Relaxed point defects in BaInBiS4 (Pnma)

Each is one defect in a periodic cell, named by the atoms that it adds and removes. Nearby atoms may have rearranged, and its site needn't be the most stable one. Unless it was free, the lattice is the bulk crystal's, which may come from another functional.

Ba in place of one S atom (Ba13Bi12In12S47, charge +4), loosely relaxed in r2SCAN+rVV10:
84
Lattice="0 -12.0858 0 -12.1556 0 0 0 0 -14.4149" pbc="T T T"
S -4.52 -11.073 -14.172
S -4.529 -6.907 -13.983
S -4.531 -3.214 -13.932
S -1.061 -11.083 -13.26
S -1.045 -3.038 -13.251
S -1.041 -7.04 -13.246
In -6.913 -11.082 -13.066
Bi -11.314 -9.068 -12.86
In -6.926 -7.023 -12.924
Bi -11.316 -0.998 -12.867
Bi -11.301 -5.037 -12.824
In -6.925 -3.166 -12.843
S -9.407 -11.083 -12.25
S -9.42 -7.054 -12.193
S -9.42 -3.023 -12.187
Ba -3.103 -9.052 -11.989
Ba -3.086 -1.021 -11.974
Ba -3.02 -5.053 -11.859
S -6.323 -1.066 -11.487
S -6.306 -9.05 -11.447
S -6.318 -5.1 -11.285
S -0.199 -9.081 -10.233
S -0.166 -5.036 -10.21
S -0.201 -0.996 -10.231
Ba -9.19 -9.016 -9.702
Ba -9.199 -1.059 -9.694
S -3.397 -11.085 -9.525
Ba -9.155 -5.046 -9.547
S -3.301 -7.071 -9.391
S -3.297 -3.024 -9.403
S -7.059 -11.09 -8.836
In -0.965 -11.08 -8.804
Bi -5.195 -1.084 -8.796
Bi -5.193 -9.028 -8.749
Bi -5.174 -5.055 -8.724
In -0.743 -7.028 -8.6
In -0.739 -3.041 -8.595
S -7.09 -7.087 -8.312
S -7.093 -3.013 -8.33
S -10.57 -7.066 -7.441
S -10.558 -3.004 -7.436
S -10.295 -11.079 -7.326
S -1.279 -9.097 -7.016
S -1.269 -0.967 -7.012
S -1.368 -5.035 -6.916
Bi -7.841 -11.043 -6.319
S -5.086 -5.035 -5.974
S -5.173 -0.891 -6.013
S -5.239 -9.249 -5.929
In -11.219 -8.994 -5.686
In -11.212 -5.035 -5.749
In -11.197 -1.061 -5.69
Bi -6.963 -3.04 -5.552
Bi -6.971 -7.059 -5.533
Ba -2.726 -11.067 -5.299
Ba -2.98 -7.099 -5.017
Ba -2.948 -2.986 -5.021
S -8.789 -5.036 -4.728
S -8.774 -9.067 -4.629
S -8.722 -0.967 -4.607
S -11.913 -11.076 -4.178
S -11.945 -7.034 -4.157
S -11.908 -3.016 -4.159
Ba -5.883 -11.363 -3.437
S -5.811 -7.061 -2.985
S -5.792 -2.933 -2.984
S -2.963 -9.213 -2.573
S -2.978 -0.862 -2.556
S -2.81 -5.023 -2.497
Ba -9.376 -11.041 -2.172
Ba -9.061 -7.018 -2.206
Ba -9.042 -3.035 -2.199
Bi -1.068 -11.073 -1.632
Bi -1.015 -7.01 -1.633
Bi -0.982 -3.059 -1.637
In -5.216 -5.025 -1.497
S -11.315 -8.995 -1.194
S -11.327 -5.033 -1.229
S -11.289 -1.051 -1.196
In -4.982 -8.742 -1.117
In -4.92 -1.341 -0.981
S -7.352 -0.822 -0.584
S -7.388 -9.149 -0.477
S -7.496 -5.024 -0.263

Ba in place of one S atom (Ba13Bi12In12S47, charge -2), relaxed in r2SCAN+rVV10:
84
Lattice="0 -12.0858 0 -12.1556 0 0 0 0 -14.4149" pbc="T T T"
S -4.644 -7.127 -14.222
S -4.532 -3.2 -13.951
S -4.49 -11.067 -13.746
S -0.954 -7.071 -13.251
S -0.992 -3.021 -13.251
S -0.942 -11.068 -13.225
In -6.924 -7.12 -12.965
In -6.953 -11.068 -12.942
In -6.974 -3.055 -12.932
Bi -11.218 -0.974 -12.857
Bi -11.177 -9.05 -12.837
Bi -11.251 -5.02 -12.829
Ba -3.055 -5.128 -12.071
Ba -3.059 -9.036 -12.031
S -9.413 -6.998 -11.978
S -9.421 -3.04 -12.014
Ba -3.005 -1.02 -11.951
S -9.421 -11.099 -11.934
S -6.306 -5.103 -11.402
S -6.333 -1.09 -11.421
S -6.29 -9.053 -11.322
S -0.149 -9.019 -10.263
S -0.151 -1.065 -10.267
S -0.175 -5.045 -10.241
S -3.237 -3.118 -9.592
S -3.248 -11.066 -9.475
Ba -9.123 -9.066 -9.512
S -3.276 -7.067 -9.537
Ba -9.141 -5.048 -9.523
Ba -9.156 -1.037 -9.541
Bi -5.17 -5.079 -8.86
Bi -5.118 -1.103 -8.842
In -0.745 -11.079 -8.724
Bi -5.122 -9.066 -8.724
In -0.757 -7.024 -8.654
In -0.778 -3.059 -8.652
S -6.92 -11.172 -8.639
S -7.028 -3.055 -8.459
S -7.028 -7.066 -8.377
S -10.637 -11.044 -7.492
S -10.565 -7.023 -7.464
S -10.58 -3.026 -7.48
S -1.415 -8.932 -6.977
S -1.414 -5.041 -6.957
S -1.384 -1.107 -6.977
Bi -7.786 -10.801 -6.07
S -5.109 -5.038 -6.068
S -4.969 -1.115 -6.142
S -5.195 -9.141 -5.9
In -11.243 -5.011 -5.786
In -11.281 -1.033 -5.76
In -11.298 -8.949 -5.734
Bi -6.959 -3.091 -5.583
Bi -6.996 -7.037 -5.501
Ba -2.728 -11.046 -5.304
Ba -3.012 -7.042 -4.968
Ba -2.918 -3.068 -4.97
S -8.835 -5.01 -4.751
S -8.838 -0.922 -4.751
S -8.953 -8.911 -4.527
S -11.877 -11.035 -4.225
S -11.957 -6.947 -4.172
S -11.895 -3.032 -4.186
Ba -5.9 -12.045 -3.553
S -5.902 -3.013 -3.095
S -5.948 -6.903 -3.048
S -2.693 -0.841 -2.734
S -2.667 -9.069 -2.622
S -2.815 -5.01 -2.453
Ba -9.039 -2.967 -2.259
Ba -9.262 -10.974 -2.169
Ba -9.074 -6.946 -2.145
Bi -1.028 -11.041 -1.732
Bi -1.001 -7.069 -1.676
Bi -0.954 -2.968 -1.656
In -5.39 -9.215 -1.557
In -5.219 -5.036 -1.427
S -11.27 -8.971 -1.22
S -11.249 -4.934 -1.206
S -11.249 -1.013 -1.237
In -4.943 -1.083 -0.859
S -7.684 -0.878 -0.289
S -7.546 -4.961 -0.247
S -7.841 -9.043 -0.072

Ba in place of one S atom (Ba13Bi12In12S47, charge -4), relaxed in r2SCAN+rVV10:
84
Lattice="0 -12.0858 0 -12.1556 0 0 0 0 -14.4149" pbc="T T T"
S -8.33 -1.138 -14.283
In -5.86 -11.819 -14.157
S -4.558 -6.974 -14.215
S -4.658 -3.121 -14.077
S -1.048 -6.89 -13.288
S -0.828 -11.295 -13.093
S -0.981 -3.146 -13.144
In -6.939 -7.023 -13.038
Bi -11.022 -9.497 -12.946
In -7.076 -3.088 -12.925
Bi -11.348 -5.053 -12.778
Bi -10.656 -0.729 -12.742
Ba -7.822 -10.657 -12.112
Ba -3.179 -5.066 -12.073
Ba -3.013 -1.049 -12.108
Ba -2.69 -9.02 -11.965
S -9.256 -7.397 -11.917
S -9.428 -3.124 -11.745
S -5.694 -8.726 -11.483
S -6.351 -5.066 -11.394
S -6.187 -1.153 -11.392
S -0.255 -5.105 -10.183
S -0.281 -1.076 -10.168
S -0.198 -9.139 -10.07
S -3.345 -11.13 -9.574
Ba -9.24 -5.144 -9.503
S -3.374 -3.038 -9.54
S -3.31 -7.004 -9.435
Ba -9.354 -1.104 -9.337
Ba -9.426 -9.008 -9.131
Bi -5.179 -9.034 -8.926
Bi -5.25 -1.04 -8.908
Bi -5.252 -5.033 -8.847
S -7.162 -11.037 -8.719
In -0.877 -11.163 -8.602
In -0.87 -7.107 -8.569
In -0.854 -3.022 -8.614
S -7.115 -7.096 -8.397
S -7.165 -3.057 -8.408
S -10.715 -11.144 -7.356
S -10.687 -3.059 -7.387
S -10.735 -7.012 -7.331
S -1.544 -9.07 -6.855
S -1.502 -4.996 -6.932
S -1.521 -1.007 -6.849
S -5.202 -4.992 -6.072
S -5.188 -9.03 -6.039
S -5.233 -0.987 -6.014
In -11.354 -4.991 -5.684
Bi -7.086 -10.991 -5.571
In -11.438 -9.085 -5.61
Bi -7.05 -7.031 -5.559
Bi -7.127 -2.981 -5.632
In -11.386 -0.97 -5.604
Ba -3.06 -11.058 -4.968
Ba -3.048 -6.977 -5.034
Ba -3.042 -3.023 -4.988
S -8.92 -9.031 -4.745
S -8.885 -5.026 -4.736
S -8.893 -0.966 -4.707
S -12.009 -11.033 -4.098
S -11.983 -6.993 -4.134
S -12.009 -3.035 -4.143
S -6.038 -10.98 -3.152
S -5.939 -6.951 -3.064
S -6.011 -3.213 -3.11
S -2.767 -8.924 -2.725
S -2.709 -1.013 -2.639
S -2.855 -4.99 -2.541
Ba -9.2 -11.065 -2.158
Ba -9.124 -7.045 -2.239
Ba -9.2 -2.978 -2.244
In -5.131 -1.228 -1.868
Bi -1.061 -6.968 -1.589
In -5.095 -8.917 -1.533
Bi -0.977 -2.974 -1.493
Bi -1.24 -11.031 -1.404
In -5.202 -5.039 -1.363
S -11.442 -0.97 -1.386
S -11.34 -9.014 -1.177
S -11.269 -4.998 -1.193
S -7.449 -9.026 -0.373
S -7.658 -5.031 -0.268
S -3.599 -10.535 -0.004

Ba in place of one S atom (Ba13Bi12In12S47, charge +3, atomic moments summing to 0.7 μB), relaxed in r2SCAN+rVV10:
84
Lattice="0 -12.0858 0 -12.1556 0 0 0 0 -14.4149" pbc="T T T"
S -4.503 -11.069 -14.151
S -4.527 -6.92 -14.008
S -4.51 -3.212 -13.936
S -1.037 -11.087 -13.251
S -1.027 -7.048 -13.24
S -1.03 -3.033 -13.247
In -6.908 -11.088 -13.062
In -6.908 -7.048 -12.93
Bi -11.303 -9.069 -12.827
Bi -11.295 -5.037 -12.812
In -6.924 -3.145 -12.848
Bi -11.301 -0.998 -12.839
S -9.391 -11.082 -12.215
S -9.396 -7.06 -12.172
S -9.412 -3.027 -12.149
Ba -3.081 -9.068 -11.982
Ba -3.006 -5.066 -11.893
Ba -3.052 -1.01 -11.944
S -6.312 -1.061 -11.501
S -6.29 -9.072 -11.438
S -6.302 -5.102 -11.312
S -0.202 -9.055 -10.232
S -0.163 -5.045 -10.217
S -0.202 -1.031 -10.236
Ba -9.173 -9.055 -9.641
Ba -9.193 -1.044 -9.641
Ba -9.159 -5.057 -9.539
S -3.274 -3.064 -9.456
S -3.297 -11.087 -9.443
S -3.299 -7.074 -9.433
S -6.995 -11.14 -8.794
Bi -5.147 -1.083 -8.794
In -0.772 -11.084 -8.692
Bi -5.163 -9.076 -8.749
Bi -5.161 -5.072 -8.743
In -0.758 -7.025 -8.603
In -0.75 -3.057 -8.6
S -7.081 -3.029 -8.366
S -7.079 -7.089 -8.325
S -10.558 -11.071 -7.439
S -10.578 -7.061 -7.443
S -10.566 -3.02 -7.442
S -1.371 -9.017 -6.984
S -1.338 -1.055 -6.978
S -1.398 -5.043 -6.922
Bi -7.789 -10.825 -6.25
S -5.075 -0.998 -6.063
S -5.123 -5.031 -5.978
S -5.273 -9.244 -5.917
In -11.237 -5.036 -5.756
In -11.276 -8.994 -5.716
In -11.24 -1.044 -5.732
Bi -6.977 -3.02 -5.608
Bi -7.018 -7.04 -5.545
Ba -2.742 -11.07 -5.319
Ba -3.01 -7.083 -4.998
Ba -2.933 -3.028 -4.993
S -8.806 -5.025 -4.74
S -8.775 -0.913 -4.699
S -8.882 -8.99 -4.567
S -11.951 -11.074 -4.176
S -11.975 -7.016 -4.153
S -11.896 -3.019 -4.155
Ba -5.965 -11.648 -3.504
S -5.831 -7.026 -2.993
S -5.801 -2.888 -3.007
S -2.946 -9.198 -2.573
S -2.807 -5.021 -2.47
S -2.954 -0.868 -2.55
Ba -9.037 -2.995 -2.254
Ba -9.384 -11.028 -2.194
Ba -9.063 -6.994 -2.176
Bi -1.053 -11.076 -1.643
Bi -1.003 -7.015 -1.638
Bi -0.962 -3.046 -1.64
In -5.214 -4.992 -1.507
S -11.307 -8.992 -1.181
In -5.004 -8.744 -1.178
S -11.308 -5.015 -1.222
S -11.277 -1.042 -1.19
In -4.884 -1.293 -0.927
S -7.351 -0.818 -0.595
S -7.394 -9.152 -0.476
S -7.481 -4.993 -0.261

Ba in place of one S atom (Ba13Bi12In12S47, charge +1, atomic moments summing to 0.6 μB), loosely relaxed in r2SCAN+rVV10:
84
Lattice="0 -12.0858 0 -12.1556 0 0 0 0 -14.4149" pbc="T T T"
S -4.476 -11.019 -14.125
S -4.517 -6.937 -14.036
S -4.499 -3.199 -13.967
S -0.992 -11.085 -13.217
S -0.99 -7.042 -13.23
S -0.993 -3.03 -13.24
In -6.907 -11.079 -13.034
In -6.896 -7.03 -12.916
In -6.938 -3.086 -12.905
Bi -11.272 -9.068 -12.82
Bi -11.257 -5.032 -12.827
Bi -11.262 -0.995 -12.833
S -9.387 -11.072 -12.124
S -9.377 -7.06 -12.118
S -9.396 -3.022 -12.081
Ba -3.06 -9.06 -11.98
Ba -3.027 -1.005 -11.958
Ba -2.992 -5.057 -11.932
S -6.266 -1.049 -11.488
S -6.281 -9.055 -11.444
S -6.282 -5.064 -11.338
S -0.163 -1.053 -10.252
S -0.17 -9.032 -10.243
S -0.139 -5.044 -10.228
Ba -9.14 -9.065 -9.579
Ba -9.155 -1.019 -9.593
S -3.277 -11.082 -9.48
S -3.289 -7.056 -9.5
Ba -9.128 -5.051 -9.539
S -3.259 -3.064 -9.513
Bi -5.142 -5.057 -8.785
Bi -5.131 -1.061 -8.805
S -6.943 -11.128 -8.702
In -0.762 -11.084 -8.7
Bi -5.122 -9.076 -8.72
In -0.768 -7.02 -8.624
In -0.75 -3.058 -8.622
S -7.039 -7.082 -8.353
S -7.038 -3.027 -8.416
S -10.623 -11.07 -7.478
S -10.586 -7.037 -7.458
S -10.565 -3.027 -7.449
S -1.409 -8.972 -6.976
S -1.386 -1.095 -6.985
S -1.402 -5.04 -6.944
Bi -7.778 -10.896 -6.07
S -5.102 -1.028 -6.057
S -5.144 -5.038 -5.997
S -5.23 -9.176 -5.934
In -11.241 -5.035 -5.751
In -11.279 -1.04 -5.751
In -11.295 -8.99 -5.739
Bi -7.012 -7.061 -5.56
Bi -6.995 -3.037 -5.609
Ba -2.774 -11.076 -5.32
Ba -3.015 -7.062 -4.993
Ba -2.956 -3.044 -5.009
S -8.816 -5.041 -4.724
S -8.821 -0.946 -4.672
S -8.923 -8.978 -4.57
S -11.968 -11.063 -4.198
S -11.988 -7.009 -4.154
S -11.922 -3.027 -4.165
Ba -5.954 -11.746 -3.424
S -5.858 -7.03 -2.987
S -5.872 -2.92 -3.029
S -2.954 -9.197 -2.607
S -2.842 -0.896 -2.629
S -2.826 -5.016 -2.486
Ba -9.386 -11.034 -2.212
Ba -9.083 -7.001 -2.183
Ba -9.079 -3.014 -2.25
Bi -1.094 -11.096 -1.655
Bi -1.014 -7.026 -1.632
Bi -0.996 -3.024 -1.649
In -5.23 -4.992 -1.5
S -11.318 -8.991 -1.198
In -5.015 -8.78 -1.189
S -11.325 -5.031 -1.225
S -11.305 -1.037 -1.21
In -4.912 -1.252 -0.949
S -7.416 -9.168 -0.469
S -7.49 -0.878 -0.441
S -7.513 -5.002 -0.264

Ba in place of one S atom (Ba13Bi12In12S47, charge -1, atomic moments summing to 0.6 μB), loosely relaxed in r2SCAN+rVV10:
84
Lattice="0 -12.0858 0 -12.1556 0 0 0 0 -14.4149" pbc="T T T"
S -4.651 -7.121 -14.233
S -4.525 -3.187 -13.969
S -4.491 -11.134 -13.848
S -0.961 -11.068 -13.228
S -0.963 -7.081 -13.246
S -1.008 -3.035 -13.245
In -6.944 -11.07 -12.967
In -6.925 -7.12 -12.969
In -6.965 -3.084 -12.909
Bi -11.182 -9.054 -12.827
Bi -11.257 -5.033 -12.808
Bi -11.255 -0.982 -12.829
Ba -3.08 -9.06 -12.063
Ba -3.054 -5.135 -12.067
S -9.409 -11.126 -11.98
S -9.408 -7.003 -11.979
S -9.421 -3.032 -12.04
Ba -3.007 -1.03 -11.937
S -6.292 -5.11 -11.395
S -6.334 -1.097 -11.44
S -6.274 -9.073 -11.345
S -0.161 -9.032 -10.257
S -0.176 -5.045 -10.233
S -0.165 -1.058 -10.24
S -3.235 -3.134 -9.588
S -3.254 -11.071 -9.483
Ba -9.126 -9.084 -9.513
S -3.275 -7.079 -9.543
Ba -9.144 -5.05 -9.514
Ba -9.16 -1.043 -9.541
Bi -5.157 -5.09 -8.843
Bi -5.113 -1.108 -8.83
S -6.911 -11.191 -8.663
In -0.765 -11.073 -8.71
Bi -5.127 -9.075 -8.733
In -0.764 -7.03 -8.648
In -0.79 -3.062 -8.63
S -7.029 -7.072 -8.39
S -7.032 -3.055 -8.431
S -10.657 -11.05 -7.49
S -10.575 -7.035 -7.461
S -10.595 -3.027 -7.472
S -1.42 -8.952 -6.974
S -1.39 -1.089 -6.964
S -1.421 -5.043 -6.945
Bi -7.754 -10.749 -6.097
S -5.108 -5.031 -6.058
S -4.974 -1.089 -6.13
S -5.211 -9.139 -5.904
In -11.25 -5.015 -5.781
In -11.274 -1.029 -5.763
In -11.298 -8.962 -5.731
Bi -6.944 -3.059 -5.598
Bi -7.02 -7.021 -5.525
Ba -2.741 -11.039 -5.268
Ba -3.016 -7.042 -4.965
Ba -2.918 -3.056 -4.951
S -8.834 -4.994 -4.766
S -8.83 -0.903 -4.777
S -8.958 -8.905 -4.512
S -11.896 -11.052 -4.209
S -11.962 -6.955 -4.172
S -11.898 -3.02 -4.177
Ba -5.948 -11.993 -3.54
S -5.954 -6.876 -3.073
S -5.856 -2.981 -3.066
S -2.659 -9.061 -2.594
S -2.808 -0.835 -2.621
S -2.801 -5.006 -2.444
Ba -9.026 -2.963 -2.28
Ba -9.271 -10.967 -2.178
Ba -9.072 -6.936 -2.147
Bi -1.019 -11.024 -1.706
Bi -0.996 -7.06 -1.676
In -5.407 -9.153 -1.601
Bi -0.918 -2.99 -1.637
In -5.218 -5.039 -1.45
S -11.271 -8.974 -1.206
S -11.235 -4.926 -1.198
S -11.214 -1.016 -1.202
In -4.897 -1.136 -0.853
S -7.526 -0.859 -0.413
S -7.532 -4.949 -0.247
S -7.832 -9.041 -0.082

Ba in place of one S atom (Ba13Bi12In12S47, charge -3, atomic moments summing to 0.6 μB), relaxed in r2SCAN+rVV10:
84
Lattice="0 -12.0858 0 -12.1556 0 0 0 0 -14.4149" pbc="T T T"
S -8.333 -1.155 -14.319
In -5.88 -11.809 -14.164
S -4.568 -6.983 -14.204
S -4.664 -3.119 -14.085
S -1.067 -6.875 -13.286
S -0.977 -3.139 -13.158
S -0.846 -11.3 -13.089
In -6.949 -7.028 -13.037
Bi -11.119 -9.412 -12.869
In -7.072 -3.092 -12.931
Bi -10.766 -0.856 -12.886
Bi -11.343 -5.072 -12.769
Ba -7.876 -10.697 -12.108
Ba -3.191 -5.051 -12.07
Ba -3.031 -1.051 -12.104
Ba -2.728 -9.012 -11.959
S -9.294 -7.367 -11.917
S -9.432 -3.105 -11.759
S -5.752 -8.755 -11.479
S -6.367 -5.072 -11.39
S -6.192 -1.149 -11.402
S -0.26 -5.088 -10.179
S -0.27 -1.06 -10.189
S -0.179 -9.144 -10.09
S -3.344 -11.124 -9.569
Ba -9.241 -5.13 -9.499
S -3.359 -3.027 -9.53
S -3.31 -7.009 -9.442
Ba -9.363 -1.106 -9.339
Ba -9.403 -8.987 -9.12
Bi -5.19 -9.038 -8.921
Bi -5.245 -1.036 -8.905
Bi -5.243 -5.027 -8.842
S -7.168 -11.046 -8.717
In -0.879 -11.165 -8.606
In -0.871 -7.083 -8.568
In -0.846 -3.004 -8.61
S -7.107 -7.078 -8.388
S -7.158 -3.051 -8.414
S -10.716 -11.135 -7.368
S -10.682 -3.048 -7.384
S -10.743 -7.005 -7.336
S -1.53 -9.07 -6.874
S -1.487 -4.984 -6.914
S -1.513 -1.012 -6.854
S -5.192 -4.99 -6.075
S -5.176 -9.031 -6.044
S -5.221 -0.99 -6.02
In -11.343 -4.988 -5.675
Bi -7.07 -10.995 -5.578
In -11.427 -9.093 -5.616
Bi -7.038 -7.035 -5.562
Bi -7.117 -2.984 -5.638
In -11.372 -0.964 -5.617
Ba -3.051 -11.061 -4.971
Ba -3.033 -6.975 -5.033
Ba -3.038 -3.023 -4.971
S -8.911 -9.034 -4.766
S -8.879 -5.031 -4.75
S -8.883 -0.968 -4.723
S -12.004 -11.044 -4.089
S -11.971 -7.001 -4.131
S -11.993 -3.015 -4.124
S -6.016 -10.982 -3.153
S -5.919 -6.953 -3.06
S -5.991 -3.222 -3.116
S -2.753 -8.926 -2.72
S -2.697 -1.011 -2.61
S -2.825 -4.996 -2.509
Ba -9.183 -2.993 -2.266
Ba -9.181 -11.063 -2.202
Ba -9.11 -7.051 -2.243
In -5.132 -1.239 -1.859
Bi -1.029 -6.979 -1.592
In -5.104 -8.919 -1.533
Bi -0.976 -2.998 -1.502
Bi -1.268 -10.994 -1.402
In -5.206 -5.046 -1.354
S -11.406 -0.944 -1.292
S -11.251 -5.005 -1.179
S -11.297 -9.033 -1.126
S -7.462 -9.04 -0.359
S -7.656 -5.036 -0.269
S -3.617 -10.535 -0.006

Ba in place of one Bi atom (Ba13Bi11In12S48, charge -1), relaxed in r2SCAN+rVV10:
84
Lattice="0 -12.0858 0 -12.1556 0 0 0 0 -14.4149" pbc="T T T"
S -4.585 -7.059 -14.151
S -4.585 -3.015 -14.152
S -4.587 -11.078 -14.082
S -1.028 -11.077 -13.242
S -1.032 -7.06 -13.228
S -1.033 -3.013 -13.226
In -6.941 -11.081 -12.987
In -6.922 -7.055 -13.014
In -6.923 -3.018 -13.016
Bi -11.288 -9.066 -12.807
Bi -11.292 -5.036 -12.779
Bi -11.29 -1.007 -12.809
S -9.432 -11.077 -12.084
Ba -3.129 -9.062 -12.073
S -9.432 -7.036 -12.088
Ba -3.141 -5.033 -12.111
S -9.432 -3.032 -12.089
Ba -3.129 -1.001 -12.076
S -6.339 -9.018 -11.447
S -6.333 -5.037 -11.4
S -6.338 -1.057 -11.447
S -0.239 -9.078 -10.204
S -0.245 -5.038 -10.217
S -0.24 -1.002 -10.205
Ba -9.195 -9.044 -9.579
S -3.316 -7.017 -9.577
S -3.313 -3.053 -9.578
Ba -9.196 -1.022 -9.578
S -3.304 -11.079 -9.53
Ba -9.197 -5.034 -9.535
S -7.008 -11.08 -8.781
Bi -5.163 -9.041 -8.826
Bi -5.206 -5.038 -8.817
Bi -5.163 -1.034 -8.826
In -0.816 -11.082 -8.596
In -0.859 -7.05 -8.618
In -0.858 -3.026 -8.616
S -7.106 -7.056 -8.377
S -7.106 -3.019 -8.377
S -10.676 -7.043 -7.489
S -10.674 -3.034 -7.49
S -10.567 -11.081 -7.435
S -1.413 -9.079 -6.9
S -1.451 -5.038 -6.917
S -1.417 -0.993 -6.898
S -5.016 -8.973 -6.111
S -5.017 -1.1 -6.11
S -5.07 -5.036 -6.041
Ba -7.275 -11.078 -5.835
In -11.258 -5.038 -5.771
In -11.265 -9.025 -5.726
In -11.265 -1.05 -5.728
Bi -6.964 -7.048 -5.552
Bi -6.963 -3.025 -5.553
Ba -3.02 -11.081 -4.926
Ba -2.948 -7.037 -4.912
Ba -2.945 -3.041 -4.912
S -8.814 -5.038 -4.788
S -8.928 -8.874 -4.664
S -8.928 -1.202 -4.662
S -11.924 -11.08 -4.178
S -11.958 -7.009 -4.16
S -11.954 -3.063 -4.158
S -5.787 -11.078 -3.012
S -5.814 -7.052 -3.018
S -5.814 -3.019 -3.018
S -2.723 -9.072 -2.393
S -2.729 -5.039 -2.375
S -2.724 -1.006 -2.395
Ba -9.017 -11.083 -2.308
Ba -9.04 -7.016 -2.23
Ba -9.042 -3.068 -2.232
Bi -0.898 -11.08 -1.643
Bi -0.91 -7.058 -1.614
Bi -0.911 -3.018 -1.613
In -5.203 -9.116 -1.441
In -5.176 -5.037 -1.428
In -5.203 -0.956 -1.443
S -11.148 -9.066 -1.158
S -11.148 -1.01 -1.16
S -11.177 -5.038 -1.136
S -7.539 -9.071 -0.306
S -7.506 -5.037 -0.277
S -7.54 -1.003 -0.307

Ba in place of one In atom (Ba13Bi12In11S48, charge -1), relaxed in r2SCAN+rVV10:
84
Lattice="0 -12.0858 0 -12.1556 0 0 0 0 -14.4149" pbc="T T T"
S -4.311 -11.079 -14.332
S -4.584 -7.023 -14.146
S -4.585 -3.048 -14.146
S -1.057 -7.013 -13.256
S -1.058 -3.057 -13.256
S -1.021 -11.079 -13.21
In -6.968 -6.99 -13.068
In -6.967 -3.088 -13.067
Ba -7.018 -11.083 -12.858
Bi -11.277 -5.036 -12.789
Bi -11.339 -9.044 -12.749
Bi -11.339 -1.027 -12.748
Ba -3.14 -9.036 -12.113
Ba -3.169 -5.031 -12.089
Ba -3.14 -1.029 -12.112
S -9.44 -7.056 -12.041
S -9.436 -3.012 -12.041
S -9.8 -11.077 -11.737
S -6.384 -5.042 -11.426
S -6.209 -8.709 -11.248
S -6.211 -1.372 -11.246
S -0.314 -9.032 -10.205
S -0.262 -5.04 -10.22
S -0.314 -1.046 -10.204
S -3.369 -11.078 -9.602
Ba -9.219 -9.022 -9.456
S -3.333 -7.017 -9.537
Ba -9.204 -5.032 -9.529
S -3.334 -3.052 -9.536
Ba -9.221 -1.043 -9.454
Bi -5.167 -9.017 -8.804
Bi -5.225 -5.037 -8.846
Bi -5.169 -1.057 -8.801
In -0.903 -11.081 -8.641
In -0.888 -7.036 -8.611
In -0.889 -3.039 -8.612
S -7.072 -11.079 -8.431
S -7.107 -7.032 -8.305
S -7.108 -3.043 -8.305
S -10.712 -11.079 -7.501
S -10.703 -7.045 -7.495
S -10.705 -3.028 -7.494
S -1.478 -9.074 -6.905
S -1.456 -5.037 -6.897
S -1.477 -1 -6.905
S -5.04 -5.037 -6.084
S -5.057 -9.065 -5.992
S -5.057 -1.007 -5.992
In -11.292 -9.078 -5.777
In -11.27 -5.037 -5.786
In -11.292 -0.993 -5.774
Bi -6.947 -11.078 -5.611
Bi -6.928 -7.051 -5.569
Bi -6.929 -3.022 -5.568
Ba -2.942 -11.082 -4.877
S -8.81 -9.072 -4.872
Ba -2.939 -7.042 -4.905
S -8.797 -5.038 -4.896
Ba -2.941 -3.039 -4.905
S -8.809 -1.004 -4.872
S -11.889 -11.077 -4.164
S -11.888 -7.047 -4.195
S -11.889 -3.023 -4.194
S -5.822 -11.077 -3.051
S -5.746 -7.016 -3.045
S -5.747 -3.057 -3.045
S -2.69 -9.025 -2.431
Ba -9.056 -7.024 -2.392
S -2.674 -5.039 -2.385
Ba -9.058 -3.058 -2.393
S -2.692 -1.051 -2.432
Ba -9.019 -11.085 -2.332
Bi -0.911 -11.078 -1.57
Bi -0.868 -7.054 -1.619
Bi -0.87 -3.019 -1.619
In -5.165 -1.015 -1.45
In -5.166 -9.055 -1.447
In -5.165 -5.037 -1.44
S -11.123 -5.036 -1.151
S -11.134 -9.088 -1.15
S -11.135 -0.989 -1.148
S -7.554 -8.863 -0.466
S -7.549 -1.212 -0.469
S -7.548 -5.038 -0.355
